Relaxed structures from a DFT study of SiH3Cl adsorbed on Ir(111), with a quarter layer of O in fcc hollows (2×2)

They can include metastable forms and reference structures, such as a clean host or a free molecule. Learned potentials proposed many of the starting structures, and made any amorphous part.

A slab (ClH3Ir64O4Si), relaxed in r2SCAN+rVV10 with the first 32 atoms held:
73
Lattice="10.8437 0 0 -5.4218 9.3909 0 0 0 25" pbc="T T F"
Ir 0 1.565 5
Ir 2.711 1.565 5
Ir 5.422 1.565 5
Ir 8.133 1.565 5
Ir -1.355 3.913 5
Ir 1.355 3.913 5
Ir 4.066 3.913 5
Ir 6.777 3.913 5
Ir -2.711 6.261 5
Ir 0 6.261 5
Ir 2.711 6.261 5
Ir 5.422 6.261 5
Ir -4.066 8.608 5
Ir -1.355 8.608 5
Ir 1.355 8.608 5
Ir 4.066 8.608 5
Ir 1.355 0.783 7.213
Ir 4.066 0.783 7.213
Ir 6.777 0.783 7.213
Ir 9.488 0.783 7.213
Ir 0 3.13 7.213
Ir 2.711 3.13 7.213
Ir 5.422 3.13 7.213
Ir 8.133 3.13 7.213
Ir -1.355 5.478 7.213
Ir 1.355 5.478 7.213
Ir 4.066 5.478 7.213
Ir 6.777 5.478 7.213
Ir -2.711 7.826 7.213
Ir 0 7.826 7.213
Ir 2.711 7.826 7.213
Ir 5.422 7.826 7.213
Ir -1.347 2.345 9.381
Ir 1.359 2.335 9.411
Ir 4.066 2.345 9.381
Ir 6.782 2.344 9.392
Ir -2.705 4.698 9.383
Ir 0.001 4.69 9.379
Ir 2.718 4.688 9.376
Ir 5.423 4.695 9.385
Ir -1.358 7.044 9.395
Ir 1.358 7.044 9.378
Ir 4.075 7.044 9.397
Ir -4.063 7.056 9.396
Ir -5.413 9.385 9.388
Ir -2.717 9.383 9.395
Ir 0.002 9.382 9.38
Ir 2.717 9.382 9.382
Ir 0.019 1.633 11.64
Ir 2.692 1.624 11.641
Ir 5.487 1.592 11.628
Ir 8.072 1.592 11.629
Ir 6.779 3.821 11.628
Ir -1.354 3.914 11.557
Ir 1.354 3.884 11.619
Ir 4.069 3.909 11.56
Ir -2.647 6.287 11.625
Ir -0.046 6.287 11.627
Ir 2.758 6.283 11.628
Ir 5.354 6.282 11.619
Ir -1.344 8.548 11.627
Ir 4.052 8.538 11.632
Ir 1.357 8.602 11.553
Ir -4.068 8.567 11.76
H 1.378 0.718 12.643
O 4.114 0.786 12.847
O 9.448 0.776 12.848
O 6.776 5.436 12.813
O 1.357 5.491 12.857
Si -4.171 8.239 14.11
H 5.659 7.243 14.531
H 0.983 0.122 14.826
Cl -2.367 7.557 14.89

A slab (ClH3Ir64O4Si), relaxed in r2SCAN+rVV10 with the first 32 atoms held:
73
Lattice="10.8437 0 0 -5.4218 9.3909 0 0 0 25" pbc="T T F"
Ir 0 1.565 5
Ir 2.711 1.565 5
Ir 5.422 1.565 5
Ir 8.133 1.565 5
Ir -1.355 3.913 5
Ir 1.355 3.913 5
Ir 4.066 3.913 5
Ir 6.777 3.913 5
Ir -2.711 6.261 5
Ir 0 6.261 5
Ir 2.711 6.261 5
Ir 5.422 6.261 5
Ir -4.066 8.608 5
Ir -1.355 8.608 5
Ir 1.355 8.608 5
Ir 4.066 8.608 5
Ir 1.355 0.783 7.213
Ir 4.066 0.783 7.213
Ir 6.777 0.783 7.213
Ir 9.488 0.783 7.213
Ir 0 3.13 7.213
Ir 2.711 3.13 7.213
Ir 5.422 3.13 7.213
Ir 8.133 3.13 7.213
Ir -1.355 5.478 7.213
Ir 1.355 5.478 7.213
Ir 4.066 5.478 7.213
Ir 6.777 5.478 7.213
Ir -2.711 7.826 7.213
Ir 0 7.826 7.213
Ir 2.711 7.826 7.213
Ir 5.422 7.826 7.213
Ir 1.36 2.344 9.394
Ir 4.074 2.346 9.381
Ir 6.781 2.335 9.41
Ir 9.488 2.345 9.382
Ir -2.703 4.689 9.376
Ir 0.001 4.694 9.384
Ir 2.717 4.697 9.383
Ir 5.423 4.691 9.379
Ir -4.064 7.044 9.379
Ir -1.346 7.043 9.397
Ir 4.063 7.045 9.396
Ir 1.358 7.055 9.394
Ir -2.705 9.382 9.384
Ir 0.01 9.385 9.39
Ir 2.706 9.383 9.394
Ir 5.424 9.382 9.379
Ir 0.062 1.591 11.63
Ir 2.648 1.594 11.631
Ir 5.441 1.631 11.641
Ir 8.115 1.621 11.638
Ir 1.356 3.825 11.629
Ir -1.352 3.91 11.56
Ir 4.068 3.913 11.557
Ir 6.777 3.881 11.619
Ir -2.662 6.283 11.628
Ir -0.064 6.284 11.618
Ir 2.773 6.284 11.621
Ir 5.374 6.287 11.631
Ir -1.369 8.537 11.63
Ir 4.078 8.547 11.627
Ir -4.065 8.602 11.554
Ir 1.356 8.569 11.758
H 6.775 0.71 12.64
O 4.024 0.774 12.843
O 1.354 5.44 12.825
O 9.533 0.779 12.851
O 6.781 5.489 12.855
Si 1.351 8.155 14.106
H 0.136 7.421 14.54
H 2.56 7.419 14.549
Cl 6.769 0.512 15.226

A slab (ClH3Ir64O4Si), relaxed in r2SCAN+rVV10 with the first 32 atoms held:
73
Lattice="10.8437 0 0 -5.4218 9.3909 0 0 0 25" pbc="T T F"
Ir 0 1.565 5
Ir 2.711 1.565 5
Ir 5.422 1.565 5
Ir 8.133 1.565 5
Ir -1.355 3.913 5
Ir 1.355 3.913 5
Ir 4.066 3.913 5
Ir 6.777 3.913 5
Ir -2.711 6.261 5
Ir 0 6.261 5
Ir 2.711 6.261 5
Ir 5.422 6.261 5
Ir -4.066 8.608 5
Ir -1.355 8.608 5
Ir 1.355 8.608 5
Ir 4.066 8.608 5
Ir 1.355 0.783 7.213
Ir 4.066 0.783 7.213
Ir 6.777 0.783 7.213
Ir 9.488 0.783 7.213
Ir 0 3.13 7.213
Ir 2.711 3.13 7.213
Ir 5.422 3.13 7.213
Ir 8.133 3.13 7.213
Ir -1.355 5.478 7.213
Ir 1.355 5.478 7.213
Ir 4.066 5.478 7.213
Ir 6.777 5.478 7.213
Ir -2.711 7.826 7.213
Ir 0 7.826 7.213
Ir 2.711 7.826 7.213
Ir 5.422 7.826 7.213
Ir 5.429 0.001 9.375
Ir -1.349 2.347 9.378
Ir 1.364 2.348 9.401
Ir 6.772 2.342 9.404
Ir 4.074 2.356 9.392
Ir 0.007 4.686 9.381
Ir 2.732 4.692 9.399
Ir 5.415 4.7 9.415
Ir 8.127 4.691 9.377
Ir -1.345 7.046 9.4
Ir 1.369 7.037 9.381
Ir 4.071 7.033 9.431
Ir 6.775 7.039 9.386
Ir -5.415 9.382 9.378
Ir -2.715 9.388 9.387
Ir 2.719 9.385 9.379
Ir 6.805 3.88 11.548
Ir -2.675 6.272 11.544
Ir 0.032 1.591 11.626
Ir 2.647 1.583 11.628
Ir 5.465 1.559 11.623
Ir 8.095 1.587 11.633
Ir -1.398 3.935 11.555
Ir 1.325 3.852 11.63
Ir -0.05 6.288 11.627
Ir 2.7 6.313 11.619
Ir -4.053 8.591 11.553
Ir -1.34 8.558 11.625
Ir 1.354 8.611 11.56
Ir 4.037 8.598 11.613
Ir 5.462 6.296 11.748
Ir 4.058 3.897 11.754
O 4.05 0.764 12.862
O 9.497 0.804 12.883
O 1.302 5.454 12.864
H 5.88 6.978 13.137
H 3.711 3.45 13.255
Si 4.922 5.016 13.63
H 6.715 3.804 14.223
O 6.017 4.338 14.625
Cl 3.669 5.884 14.989

A slab (ClH3Ir64O4Si), relaxed in r2SCAN+rVV10 with the first 32 atoms held:
73
Lattice="10.8437 0 0 -5.4218 9.3909 0 0 0 25" pbc="T T F"
Ir 0 1.565 5
Ir 2.711 1.565 5
Ir 5.422 1.565 5
Ir 8.133 1.565 5
Ir -1.355 3.913 5
Ir 1.355 3.913 5
Ir 4.066 3.913 5
Ir 6.777 3.913 5
Ir -2.711 6.261 5
Ir 0 6.261 5
Ir 2.711 6.261 5
Ir 5.422 6.261 5
Ir -4.066 8.608 5
Ir -1.355 8.608 5
Ir 1.355 8.608 5
Ir 4.066 8.608 5
Ir 1.355 0.783 7.213
Ir 4.066 0.783 7.213
Ir 6.777 0.783 7.213
Ir 9.488 0.783 7.213
Ir 0 3.13 7.213
Ir 2.711 3.13 7.213
Ir 5.422 3.13 7.213
Ir 8.133 3.13 7.213
Ir -1.355 5.478 7.213
Ir 1.355 5.478 7.213
Ir 4.066 5.478 7.213
Ir 6.777 5.478 7.213
Ir -2.711 7.826 7.213
Ir 0 7.826 7.213
Ir 2.711 7.826 7.213
Ir 5.422 7.826 7.213
Ir 1.36 2.346 9.399
Ir 4.071 2.349 9.381
Ir 6.781 2.344 9.396
Ir -1.351 2.35 9.379
Ir -2.703 4.691 9.379
Ir -0.001 4.69 9.379
Ir 2.72 4.691 9.376
Ir 5.423 4.691 9.382
Ir -4.063 7.044 9.381
Ir -1.35 7.042 9.395
Ir 1.359 7.048 9.397
Ir 4.068 7.042 9.396
Ir -5.413 9.386 9.377
Ir -2.71 9.386 9.381
Ir 0.012 9.384 9.394
Ir 2.709 9.386 9.398
Ir 0.059 1.597 11.633
Ir 2.651 1.6 11.634
Ir 5.477 1.613 11.625
Ir 8.077 1.611 11.624
Ir 1.357 3.846 11.631
Ir -1.352 3.911 11.56
Ir 4.068 3.912 11.558
Ir 6.779 3.852 11.631
Ir -2.658 6.29 11.631
Ir -0.07 6.286 11.616
Ir 2.784 6.284 11.622
Ir 5.369 6.292 11.635
Ir -1.37 8.538 11.626
Ir 4.083 8.54 11.623
Ir -4.064 8.608 11.558
Ir 1.356 8.602 11.622
O 4.069 0.78 12.83
O 9.485 0.781 12.83
O 1.359 5.488 12.832
O 6.78 5.478 12.842
Cl 1.402 8.771 14.178
H -0.467 6.568 14.625
Si 0.731 7.109 15.293
H 1.85 6.16 15.409
H 0.406 7.721 16.598

A slab (ClH3Ir64O4Si), relaxed in rev-vdW-DF2 with the first 32 atoms held:
73
Lattice="10.9141 0 0 -5.4571 9.4519 0 0 0 25.1625" pbc="T T F"
Ir 0 1.575 5.032
Ir 2.729 1.575 5.032
Ir 5.457 1.575 5.032
Ir 8.186 1.575 5.032
Ir -1.364 3.938 5.032
Ir 1.364 3.938 5.032
Ir 4.092 3.938 5.032
Ir 6.821 3.938 5.032
Ir -2.729 6.302 5.032
Ir 0 6.302 5.032
Ir 2.729 6.302 5.032
Ir 5.457 6.302 5.032
Ir -4.092 8.664 5.032
Ir -1.364 8.664 5.032
Ir 1.364 8.664 5.032
Ir 4.092 8.664 5.032
Ir 1.364 0.788 7.26
Ir 4.092 0.788 7.26
Ir 6.821 0.788 7.26
Ir 9.55 0.788 7.26
Ir 0 3.15 7.26
Ir 2.729 3.15 7.26
Ir 5.457 3.15 7.26
Ir 8.186 3.15 7.26
Ir -1.364 5.514 7.26
Ir 1.364 5.514 7.26
Ir 4.092 5.514 7.26
Ir 6.821 5.514 7.26
Ir -2.729 7.877 7.26
Ir 0 7.877 7.26
Ir 2.729 7.877 7.26
Ir 5.457 7.877 7.26
Ir -1.361 2.365 9.441
Ir 4.097 2.364 9.442
Ir -2.722 4.723 9.441
Ir 0 4.722 9.441
Ir 2.736 4.723 9.438
Ir 5.459 4.723 9.443
Ir -4.089 7.089 9.443
Ir -5.451 9.448 9.439
Ir -2.728 9.448 9.442
Ir 1.368 2.361 9.466
Ir 6.825 2.36 9.463
Ir -1.36 7.088 9.464
Ir 1.367 7.095 9.46
Ir 4.095 7.088 9.463
Ir 0.01 9.447 9.454
Ir 2.725 9.447 9.459
Ir -1.362 3.936 11.634
Ir 4.094 3.937 11.632
Ir -4.091 8.664 11.633
Ir 0.053 1.605 11.706
Ir 2.673 1.607 11.706
Ir 5.508 1.623 11.696
Ir 8.134 1.619 11.697
Ir 1.365 3.876 11.704
Ir 6.823 3.884 11.704
Ir -2.681 6.328 11.703
Ir -0.062 6.322 11.695
Ir 2.792 6.32 11.695
Ir 5.408 6.33 11.707
Ir -1.379 8.6 11.696
Ir 4.106 8.601 11.696
Ir 1.361 8.661 11.7
O 4.098 0.795 12.923
O 9.545 0.786 12.926
O 1.373 5.513 12.925
O 6.823 5.514 12.938
Cl 1.47 8.726 14.277
H -0.165 6.355 14.885
H -1.401 8.501 14.886
Si -0.162 7.785 15.267
H 0.189 7.987 16.698

A slab (ClH3Ir64O4Si), relaxed in vdW-DF2 with the first 32 atoms held:
73
Lattice="11.2731 0 0 -5.6365 9.7628 0 0 0 25.99" pbc="T T F"
Ir 0 1.627 5.198
Ir 2.818 1.627 5.198
Ir 5.637 1.627 5.198
Ir 8.455 1.627 5.198
Ir -1.409 4.068 5.198
Ir 1.409 4.068 5.198
Ir 4.227 4.068 5.198
Ir 7.045 4.068 5.198
Ir -2.818 6.509 5.198
Ir 0 6.509 5.198
Ir 2.818 6.509 5.198
Ir 5.637 6.509 5.198
Ir -4.227 8.949 5.198
Ir -1.409 8.949 5.198
Ir 1.409 8.949 5.198
Ir 4.227 8.949 5.198
Ir 1.409 0.814 7.499
Ir 4.227 0.814 7.499
Ir 7.045 0.814 7.499
Ir 9.864 0.814 7.499
Ir 0 3.254 7.499
Ir 2.818 3.254 7.499
Ir 5.637 3.254 7.499
Ir 8.455 3.254 7.499
Ir -1.409 5.695 7.499
Ir 1.409 5.695 7.499
Ir 4.227 5.695 7.499
Ir 7.045 5.695 7.499
Ir -2.818 8.136 7.499
Ir 0 8.136 7.499
Ir 2.818 8.136 7.499
Ir 5.637 8.136 7.499
Ir -1.407 2.442 9.744
Ir 4.23 2.442 9.745
Ir -2.811 4.877 9.74
Ir 0 4.878 9.743
Ir 2.826 4.877 9.739
Ir 5.637 4.879 9.745
Ir -4.225 7.322 9.745
Ir -5.629 9.758 9.74
Ir -2.818 9.761 9.744
Ir 0.009 9.758 9.747
Ir 1.41 2.44 9.771
Ir 7.046 2.44 9.768
Ir -1.409 7.322 9.766
Ir 1.411 7.325 9.753
Ir 4.227 7.322 9.767
Ir 2.817 9.76 9.753
Ir -1.406 4.066 12.005
Ir 4.229 4.066 12.004
Ir -4.225 8.949 12.004
Ir 1.41 8.948 12.03
Ir 0.094 1.682 12.113
Ir 2.716 1.686 12.114
Ir 5.73 1.691 12.106
Ir 8.353 1.695 12.106
Ir 1.408 3.96 12.112
Ir 7.046 3.969 12.111
Ir -2.732 6.559 12.11
Ir -0.108 6.561 12.103
Ir 2.919 6.557 12.105
Ir 5.542 6.563 12.113
Ir -1.418 8.838 12.102
Ir 4.235 8.836 12.104
O 4.23 0.814 13.239
O 9.856 0.811 13.237
O 1.408 5.701 13.24
O 7.044 5.697 13.26
Cl 1.559 9.031 15.14
H -0.142 6.688 15.556
H -1.325 8.821 15.58
Si -0.125 8.087 16.014
H 0.072 8.179 17.471

A slab (ClH3Ir64O4Si), relaxed in RPBE with the first 32 atoms held:
73
Lattice="10.9911 0 0 -5.4956 9.5186 0 0 0 25.34" pbc="T T F"
Ir 0 1.586 5.068
Ir 2.748 1.586 5.068
Ir 5.496 1.586 5.068
Ir 8.244 1.586 5.068
Ir -1.373 3.966 5.068
Ir 1.373 3.966 5.068
Ir 4.121 3.966 5.068
Ir 6.869 3.966 5.068
Ir -2.748 6.346 5.068
Ir 0 6.346 5.068
Ir 2.748 6.346 5.068
Ir 5.496 6.346 5.068
Ir -4.121 8.725 5.068
Ir -1.373 8.725 5.068
Ir 1.373 8.725 5.068
Ir 4.121 8.725 5.068
Ir 1.373 0.794 7.311
Ir 4.121 0.794 7.311
Ir 6.869 0.794 7.311
Ir 9.617 0.794 7.311
Ir 0 3.173 7.311
Ir 2.748 3.173 7.311
Ir 5.496 3.173 7.311
Ir 8.244 3.173 7.311
Ir -1.373 5.553 7.311
Ir 1.373 5.553 7.311
Ir 4.121 5.553 7.311
Ir 6.869 5.553 7.311
Ir -2.748 7.932 7.311
Ir 0 7.932 7.311
Ir 2.748 7.932 7.311
Ir 5.496 7.932 7.311
Ir -1.37 2.381 9.508
Ir 1.377 2.378 9.53
Ir 4.125 2.381 9.508
Ir 6.873 2.378 9.53
Ir -2.741 4.755 9.504
Ir 0.001 4.756 9.508
Ir 2.755 4.755 9.504
Ir 5.496 4.756 9.508
Ir -4.118 7.14 9.508
Ir -1.371 7.137 9.53
Ir 1.378 7.14 9.508
Ir 4.125 7.137 9.529
Ir -5.489 9.515 9.504
Ir -2.747 9.515 9.508
Ir 0.007 9.515 9.504
Ir 2.749 9.515 9.508
Ir -1.373 3.966 11.711
Ir 4.123 3.966 11.711
Ir -4.121 8.725 11.711
Ir 1.375 8.725 11.711
Ir 0.056 1.619 11.788
Ir 2.688 1.621 11.79
Ir 5.551 1.619 11.787
Ir 8.183 1.621 11.791
Ir 1.374 3.901 11.788
Ir 6.869 3.901 11.788
Ir -2.692 6.379 11.788
Ir -0.06 6.38 11.791
Ir 2.804 6.379 11.788
Ir 5.436 6.38 11.791
Ir -1.375 8.661 11.787
Ir 4.121 8.66 11.788
O 4.122 0.794 13.017
O 9.616 0.794 13.014
O 1.373 5.553 13.014
O 6.869 5.553 13.015
H -1.097 8.47 16.271
Cl 7.01 0.231 16.523
H 4.327 1.32 16.892
Si 5.023 0.019 17.102
H -0.503 9.158 18.543

A slab (ClH3Ir64O4Si), relaxed in rev-vdW-DF2 with the first 32 atoms held:
73
Lattice="10.9141 0 0 -5.4571 9.4519 0 0 0 25.1625" pbc="T T F"
Ir 0 1.575 5.032
Ir 2.729 1.575 5.032
Ir 5.457 1.575 5.032
Ir 8.186 1.575 5.032
Ir -1.364 3.938 5.032
Ir 1.364 3.938 5.032
Ir 4.092 3.938 5.032
Ir 6.821 3.938 5.032
Ir -2.729 6.302 5.032
Ir 0 6.302 5.032
Ir 2.729 6.302 5.032
Ir 5.457 6.302 5.032
Ir -4.092 8.664 5.032
Ir -1.364 8.664 5.032
Ir 1.364 8.664 5.032
Ir 4.092 8.664 5.032
Ir 1.364 0.788 7.26
Ir 4.092 0.788 7.26
Ir 6.821 0.788 7.26
Ir 9.55 0.788 7.26
Ir 0 3.15 7.26
Ir 2.729 3.15 7.26
Ir 5.457 3.15 7.26
Ir 8.186 3.15 7.26
Ir -1.364 5.514 7.26
Ir 1.364 5.514 7.26
Ir 4.092 5.514 7.26
Ir 6.821 5.514 7.26
Ir -2.729 7.877 7.26
Ir 0 7.877 7.26
Ir 2.729 7.877 7.26
Ir 5.457 7.877 7.26
Ir 5.459 0 9.438
Ir -1.359 2.36 9.44
Ir 0.007 4.716 9.442
Ir 8.178 4.721 9.439
Ir 1.374 7.082 9.442
Ir 6.82 7.087 9.449
Ir -5.451 9.443 9.443
Ir -2.733 9.448 9.448
Ir 2.735 9.446 9.443
Ir 1.372 2.361 9.469
Ir 4.099 2.372 9.456
Ir 6.816 2.353 9.467
Ir 2.746 4.72 9.461
Ir 5.449 4.731 9.475
Ir -1.355 7.092 9.463
Ir 4.093 7.08 9.489
Ir 6.848 3.901 11.625
Ir -1.408 3.957 11.628
Ir -2.691 6.297 11.619
Ir 1.357 8.664 11.634
Ir 0.027 1.598 11.702
Ir 2.665 1.581 11.699
Ir 5.493 1.567 11.697
Ir 8.146 1.592 11.707
Ir 1.332 3.878 11.703
Ir -0.048 6.324 11.701
Ir 2.712 6.345 11.69
Ir -4.082 8.641 11.658
Ir -1.352 8.613 11.697
Ir 4.046 8.655 11.681
Ir 4.083 3.921 11.834
Ir 5.482 6.305 11.772
H 6.104 7.458 12.901
O 4.077 0.765 12.953
O 9.552 0.808 12.971
O 1.309 5.487 12.955
H 3.713 3.473 13.341
Si 4.974 5.09 13.713
H 6.752 3.853 14.327
O 6.05 4.393 14.738
Cl 3.711 5.997 15.059

A slab (ClH3Ir64O4Si), relaxed in vdW-DF2 with the first 32 atoms held:
73
Lattice="11.2731 0 0 -5.6365 9.7628 0 0 0 25.99" pbc="T T F"
Ir 0 1.627 5.198
Ir 2.818 1.627 5.198
Ir 5.637 1.627 5.198
Ir 8.455 1.627 5.198
Ir -1.409 4.068 5.198
Ir 1.409 4.068 5.198
Ir 4.227 4.068 5.198
Ir 7.045 4.068 5.198
Ir -2.818 6.509 5.198
Ir 0 6.509 5.198
Ir 2.818 6.509 5.198
Ir 5.637 6.509 5.198
Ir -4.227 8.949 5.198
Ir -1.409 8.949 5.198
Ir 1.409 8.949 5.198
Ir 4.227 8.949 5.198
Ir 1.409 0.814 7.499
Ir 4.227 0.814 7.499
Ir 7.045 0.814 7.499
Ir 9.864 0.814 7.499
Ir 0 3.254 7.499
Ir 2.818 3.254 7.499
Ir 5.637 3.254 7.499
Ir 8.455 3.254 7.499
Ir -1.409 5.695 7.499
Ir 1.409 5.695 7.499
Ir 4.227 5.695 7.499
Ir 7.045 5.695 7.499
Ir -2.818 8.136 7.499
Ir 0 8.136 7.499
Ir 2.818 8.136 7.499
Ir 5.637 8.136 7.499
Ir 5.641 0.004 9.743
Ir -1.405 2.438 9.739
Ir 0.009 4.876 9.743
Ir 8.443 4.879 9.733
Ir 1.424 7.316 9.745
Ir -5.631 9.752 9.738
Ir 2.827 9.756 9.741
Ir 2.812 0.001 9.753
Ir 1.416 2.447 9.773
Ir 7.032 2.435 9.768
Ir 4.233 2.453 9.76
Ir 2.844 4.879 9.765
Ir 5.618 4.892 9.788
Ir -1.401 7.331 9.768
Ir 4.231 7.31 9.794
Ir 7.03 7.316 9.752
Ir 7.078 4.034 11.994
Ir -1.459 4.093 11.995
Ir -2.79 6.512 11.995
Ir -4.217 8.928 11.997
Ir 1.403 8.954 12.005
Ir 0.06 1.671 12.105
Ir 2.704 1.671 12.102
Ir 5.724 1.653 12.098
Ir 8.371 1.682 12.113
Ir 1.374 3.961 12.11
Ir -0.111 6.559 12.106
Ir 2.847 6.6 12.082
Ir -1.403 8.839 12.102
Ir 4.189 8.888 12.091
Ir 4.23 4.052 12.299
Ir 5.68 6.552 12.309
O 4.202 0.791 13.253
O 9.87 0.834 13.296
O 1.353 5.672 13.257
H 6.152 7.256 13.686
H 3.848 3.511 13.774
Si 5.062 5.244 14.211
H 6.895 4.069 14.858
O 6.161 4.572 15.247
Cl 3.737 6.095 15.567

A slab (ClH3Ir64O4Si), relaxed in RPBE with the first 32 atoms held:
73
Lattice="10.9911 0 0 -5.4956 9.5186 0 0 0 25.34" pbc="T T F"
Ir 0 1.586 5.068
Ir 2.748 1.586 5.068
Ir 5.496 1.586 5.068
Ir 8.244 1.586 5.068
Ir -1.373 3.966 5.068
Ir 1.373 3.966 5.068
Ir 4.121 3.966 5.068
Ir 6.869 3.966 5.068
Ir -2.748 6.346 5.068
Ir 0 6.346 5.068
Ir 2.748 6.346 5.068
Ir 5.496 6.346 5.068
Ir -4.121 8.725 5.068
Ir -1.373 8.725 5.068
Ir 1.373 8.725 5.068
Ir 4.121 8.725 5.068
Ir 1.373 0.794 7.311
Ir 4.121 0.794 7.311
Ir 6.869 0.794 7.311
Ir 9.617 0.794 7.311
Ir 0 3.173 7.311
Ir 2.748 3.173 7.311
Ir 5.496 3.173 7.311
Ir 8.244 3.173 7.311
Ir -1.373 5.553 7.311
Ir 1.373 5.553 7.311
Ir 4.121 5.553 7.311
Ir 6.869 5.553 7.311
Ir -2.748 7.932 7.311
Ir 0 7.932 7.311
Ir 2.748 7.932 7.311
Ir 5.496 7.932 7.311
Ir 5.498 0.001 9.5
Ir -1.367 2.377 9.502
Ir 1.383 2.378 9.535
Ir 4.128 2.391 9.522
Ir 6.863 2.37 9.532
Ir 0.007 4.749 9.504
Ir 2.767 4.754 9.524
Ir 5.487 4.765 9.539
Ir 8.236 4.755 9.502
Ir -1.364 7.142 9.527
Ir 1.385 7.132 9.505
Ir 6.866 7.137 9.514
Ir -5.489 9.509 9.506
Ir -2.752 9.515 9.512
Ir 2.756 9.512 9.506
Ir 4.123 7.13 9.558
Ir 6.896 3.927 11.702
Ir -1.419 3.986 11.703
Ir -2.706 6.344 11.695
Ir -4.112 8.699 11.733
Ir 1.367 8.726 11.707
Ir 0.029 1.61 11.783
Ir 2.686 1.593 11.781
Ir 5.531 1.576 11.777
Ir 8.206 1.603 11.786
Ir 1.344 3.908 11.785
Ir -0.049 6.369 11.781
Ir 2.727 6.389 11.768
Ir -1.36 8.675 11.777
Ir 4.074 8.72 11.759
Ir 4.118 3.953 11.938
Ir 5.524 6.348 11.878
O 4.107 0.765 13.047
O 1.313 5.528 13.047
H 6.138 7.51 12.986
O 9.62 0.818 13.065
H 3.754 3.528 13.45
Si 5.033 5.118 13.833
H 6.813 3.872 14.429
O 6.124 4.41 14.86
Cl 3.799 6.005 15.244
